Relaxed structures from a DFT study of SiH3(NMe2) adsorbed on amorphous SiO2 with 4.1 OH per nm²

They can include metastable forms and reference structures, such as a clean host or a free molecule. Learned potentials proposed many of the starting structures, and made any amorphous part.

A slab (C2H21NO60Si30), relaxed in r2SCAN+rVV10 with the first 34 atoms held:
114
Lattice="12.0481 0 0 -0.1842 12.0409 0 0 0 32" pbc="T T F"
H 6.495 8.504 5
H 1.397 2.37 5.221
H 5.891 4.253 5.189
H 11.44 11.547 5.236
O 0.269 11.591 5.618
O 0.771 2.226 5.933
O 8.161 3.645 6.092
H 10.633 4.226 6.212
Si 6.606 3.958 6.436
Si 6.571 8.685 6.449
Si 0.771 0.764 6.654
O 7.192 10.182 6.744
H 2.94 4.14 6.884
Si 9.444 3.98 7.027
O 5.941 2.668 7.147
O 7.549 7.546 7.092
O 5.076 8.57 7.086
O 2.237 0.405 7.21
O 6.488 5.182 7.481
O 9.145 0.083 7.704
O 11.695 0.874 7.784
O 9.067 5.368 7.81
O 3.884 10.753 7.875
O 9.703 2.679 7.951
Si 7.654 6.183 7.968
Si 7.948 10.878 8
Si 3.326 0.06 8.346
Si 10.2 1.178 8.301
Si 4.285 9.267 8.312
O 8.806 9.659 8.647
O 2.967 8.441 8.835
O 6.863 11.426 9.101
O 5.329 9.28 9.562
O 2.308 11.819 9.685
Si 3.015 4.291 8.329
O 3.017 5.888 8.456
O 4.472 1.163 8.66
Si 5.367 2.513 8.668
O 4.383 3.743 8.99
O 1.804 3.588 9.153
O 7.318 6.419 9.534
Si 2.854 7.018 9.566
O 6.534 2.622 9.803
O 10.348 1.091 9.903
Si 9.196 9.468 10.214
O 1.406 6.787 10.262
O 10.684 9.988 10.492
O 11.729 3.264 10.562
O 4.135 7.026 10.573
Si 1.296 3.307 10.666
O 8.998 7.956 10.713
Si 7.106 11.487 10.706
O 9.044 3.172 10.792
Si 10.451 2.349 10.927
Si 4.962 8.399 10.91
O 7.961 0.859 11.04
Si 7.606 2.432 11.01
Si 7.655 7.077 10.966
Si 2.01 0.279 11.142
O 8.18 10.359 11.103
O 1.952 1.915 11.225
O 0.333 11.782 11.367
O 6.406 7.992 11.494
O 1.69 4.576 11.635
Si 1.169 6.127 11.727
O 5.864 11.318 11.728
O 3.966 9.255 11.846
Si 11.428 10.567 11.803
O 7.939 6.035 12.161
O 11.708 6.162 12.32
O 2.76 11.619 12.272
O 10.726 1.803 12.416
O 0.237 9.313 12.354
O 7.105 2.76 12.513
O 1.968 7.167 12.703
O 10.363 11.211 12.866
Si 3.367 10.269 12.956
Si 1.17 8.446 13.362
Si 5.948 11.274 13.38
Si 10.279 0.668 13.477
H 8.004 10.382 13.488
Si 8.264 6.425 13.721
O 9.713 7.177 13.733
O 8.731 0.961 13.811
Si 11.203 6.579 13.837
Si 7.36 1.86 13.869
H 1.962 3.505 13.855
O 2.284 9.485 13.882
O 7.125 10.258 13.866
O 4.568 10.672 13.939
O 6.212 0.728 13.951
H 7.019 8.266 14.157
O 7.121 7.331 14.389
O 0.158 7.744 14.418
O 8.425 5.063 14.599
H 1.034 2.288 14.746
O 11.185 0.744 14.817
C 1.782 3.075 14.842
O 11.158 5.287 14.8
H 9.351 4.91 14.868
H 2.472 5.632 14.854
H 7.58 3.699 15.058
H -0.036 4.824 15.13
H 2.721 2.631 15.196
O 7.282 2.772 15.175
H 10.889 1.314 15.53
N 1.302 4.13 15.754
C 2.281 5.226 15.85
H 3.237 4.887 16.264
H 1.885 6.027 16.475
H 11.617 2.633 17.005
Si 0.706 3.541 17.293
H 1.745 2.793 18.047
H 0.244 4.71 18.07

A slab (C2H21NO60Si30), relaxed in r2SCAN+rVV10 with the first 34 atoms held:
114
Lattice="12.0481 0 0 -0.1842 12.0409 0 0 0 32" pbc="T T F"
H 6.495 8.504 5
H 1.397 2.37 5.221
H 5.891 4.253 5.189
H 11.44 11.547 5.236
O 0.269 11.591 5.618
O 0.771 2.226 5.933
O 8.161 3.645 6.092
H 10.633 4.226 6.212
Si 6.606 3.958 6.436
Si 6.571 8.685 6.449
Si 0.771 0.764 6.654
O 7.192 10.182 6.744
H 2.94 4.14 6.884
Si 9.444 3.98 7.027
O 5.941 2.668 7.147
O 7.549 7.546 7.092
O 5.076 8.57 7.086
O 2.237 0.405 7.21
O 6.488 5.182 7.481
O 9.145 0.083 7.704
O 11.695 0.874 7.784
O 9.067 5.368 7.81
O 3.884 10.753 7.875
O 9.703 2.679 7.951
Si 7.654 6.183 7.968
Si 7.948 10.878 8
Si 3.326 0.06 8.346
Si 10.2 1.178 8.301
Si 4.285 9.267 8.312
O 8.806 9.659 8.647
O 2.967 8.441 8.835
O 6.863 11.426 9.101
O 5.329 9.28 9.562
O 2.308 11.819 9.685
Si 3.015 4.295 8.33
O 3.016 5.891 8.46
O 4.472 1.163 8.661
Si 5.367 2.514 8.669
O 4.382 3.744 8.989
O 1.803 3.596 9.152
O 7.317 6.42 9.534
Si 2.855 7.02 9.571
O 6.531 2.623 9.808
O 10.35 1.093 9.903
Si 9.196 9.467 10.213
O 1.412 6.793 10.276
O 10.685 9.988 10.486
O 11.726 3.271 10.552
O 4.138 7.029 10.577
Si 1.293 3.312 10.666
O 8.998 7.956 10.713
Si 7.108 11.49 10.704
O 9.044 3.176 10.789
Si 10.452 2.356 10.922
Si 4.963 8.401 10.911
O 7.968 0.86 11.03
Si 7.608 2.432 11.011
Si 7.654 7.077 10.966
Si 2.008 0.284 11.139
O 8.181 10.359 11.104
O 1.952 1.918 11.212
O 0.329 11.788 11.364
O 6.408 7.996 11.495
O 1.68 4.576 11.64
Si 1.171 6.128 11.74
O 5.867 11.326 11.729
O 3.968 9.26 11.848
Si 11.435 10.564 11.793
O 7.937 6.035 12.161
O 11.707 6.181 12.326
O 0.257 9.315 12.333
O 2.758 11.625 12.27
O 10.735 1.814 12.412
O 7.119 2.747 12.52
O 1.972 7.163 12.722
O 10.369 11.194 12.868
Si 3.369 10.278 12.954
Si 1.177 8.451 13.357
H 7.987 10.346 13.431
Si 5.954 11.274 13.382
Si 10.301 0.67 13.459
Si 8.264 6.424 13.721
O 9.702 7.2 13.725
O 8.747 0.928 13.792
Si 11.195 6.606 13.837
Si 7.388 1.846 13.873
O 2.284 9.497 13.884
O 7.126 10.245 13.855
O 4.567 10.682 13.939
O 6.23 0.722 13.965
H 1.562 2.452 14.085
H 3.094 4.371 14.123
H 7.003 8.252 14.155
O 7.114 7.32 14.393
O 0.146 7.78 14.415
O 8.443 5.064 14.596
O 11.237 0.862 14.773
O 11.154 5.329 14.814
Si 2.354 3.374 14.926
H 9.373 4.916 14.861
H 7.619 3.685 15.06
O 7.323 2.758 15.178
H -0.024 4.891 15.155
H 11.319 0.114 15.366
H 3.296 2.601 15.778
N 1.218 4.27 15.936
H 2.348 6.05 15.92
H 0.016 2.586 16.325
C 1.796 5.431 16.628
C 0.465 3.417 16.869
H 0.993 6.035 17.057
H 11.71 4.001 17.328
H 2.475 5.131 17.435
H 1.106 3.024 17.668

A slab (C2H21NO60Si30), relaxed in r2SCAN+rVV10 with the first 34 atoms held:
114
Lattice="12.0481 0 0 -0.1842 12.0409 0 0 0 32" pbc="T T F"
H 6.495 8.504 5
H 1.397 2.37 5.221
H 5.891 4.253 5.189
H 11.44 11.547 5.236
O 0.269 11.591 5.618
O 0.771 2.226 5.933
O 8.161 3.645 6.092
H 10.633 4.226 6.212
Si 6.606 3.958 6.436
Si 6.571 8.685 6.449
Si 0.771 0.764 6.654
O 7.192 10.182 6.744
H 2.94 4.14 6.884
Si 9.444 3.98 7.027
O 5.941 2.668 7.147
O 7.549 7.546 7.092
O 5.076 8.57 7.086
O 2.237 0.405 7.21
O 6.488 5.182 7.481
O 9.145 0.083 7.704
O 11.695 0.874 7.784
O 9.067 5.368 7.81
O 3.884 10.753 7.875
O 9.703 2.679 7.951
Si 7.654 6.183 7.968
Si 7.948 10.878 8
Si 3.326 0.06 8.346
Si 10.2 1.178 8.301
Si 4.285 9.267 8.312
O 8.806 9.659 8.647
O 2.967 8.441 8.835
O 6.863 11.426 9.101
O 5.329 9.28 9.562
O 2.308 11.819 9.685
Si 3.015 4.292 8.328
O 3.005 5.888 8.462
O 4.471 1.165 8.66
Si 5.366 2.515 8.669
O 4.385 3.747 8.99
O 1.806 3.579 9.142
O 7.319 6.417 9.536
Si 2.846 7.02 9.57
O 6.527 2.621 9.812
O 10.353 1.094 9.902
Si 9.194 9.471 10.216
O 1.401 6.793 10.275
O 11.73 3.278 10.544
O 10.678 9.996 10.506
O 4.131 7.028 10.574
Si 1.298 3.307 10.658
O 8.998 7.957 10.714
Si 7.105 11.49 10.705
O 9.044 3.181 10.767
Si 10.453 2.365 10.911
Si 4.959 8.401 10.91
O 7.969 0.859 11.034
Si 7.614 2.432 11.007
Si 7.653 7.079 10.966
Si 2.008 0.28 11.142
O 8.173 10.357 11.104
O 1.95 1.915 11.213
O 0.331 11.784 11.371
O 6.403 7.992 11.491
O 1.702 4.574 11.62
Si 1.177 6.118 11.74
O 5.86 11.327 11.724
Si 11.424 10.576 11.816
O 3.966 9.254 11.851
O 7.936 6.046 12.171
O 11.714 6.132 12.344
O 2.76 11.617 12.268
O 10.723 1.834 12.403
O 0.228 9.317 12.367
O 7.146 2.757 12.52
H 4.312 5.448 12.719
O 1.963 7.171 12.709
H 4.354 3.676 12.797
O 10.366 11.226 12.886
Si 3.367 10.273 12.958
C 4.48 4.589 13.381
Si 1.169 8.448 13.367
Si 5.949 11.281 13.377
Si 10.31 0.706 13.475
H 8.008 10.407 13.481
H 5.523 4.628 13.72
Si 8.239 6.459 13.73
O 9.701 7.192 13.748
O 8.753 0.941 13.824
Si 11.19 6.594 13.835
O 6.228 0.732 13.946
Si 7.388 1.854 13.878
O 2.283 9.49 13.885
O 7.13 10.263 13.854
O 4.57 10.678 13.938
H 2.797 2.15 14.126
H 7.018 8.329 14.133
H 1.029 3.72 14.275
O 7.103 7.392 14.367
O 0.147 7.748 14.419
N 3.583 4.601 14.52
O 8.357 5.111 14.634
O 11.276 0.959 14.749
Si 2.409 3.406 14.807
H 11.804 4.638 14.781
O 11.101 5.307 14.827
H 3.566 6.691 14.835
H 9.272 4.932 14.914
H 7.552 3.702 15.072
O 7.297 2.765 15.182
C 3.762 5.758 15.378
H 11.162 0.429 15.539
H 4.792 5.805 15.752
H 3.089 5.711 16.235
H 2.215 3.23 16.267
